Relaxed crystal structures

Ta3N (R-3m), relaxed in r2SCAN:
{"group": "R-3m", "cell": {"a": 3.061, "c": 21.885}, "sites": [["Ta", "3a", 0, 0, 0], ["Ta", "6c", 0, 0, 0.2246], ["N", "3b", 0, 0, 0.5]]}

Ta3C (R-3m), relaxed in PBEsol:
{"group": "R-3m", "cell": {"a": 3.053, "c": 22.016}, "sites": [["Ta", "3a", 0, 0, 0], ["Ta", "6c", 0, 0, 0.224], ["C", "3b", 0, 0, 0.5]]}
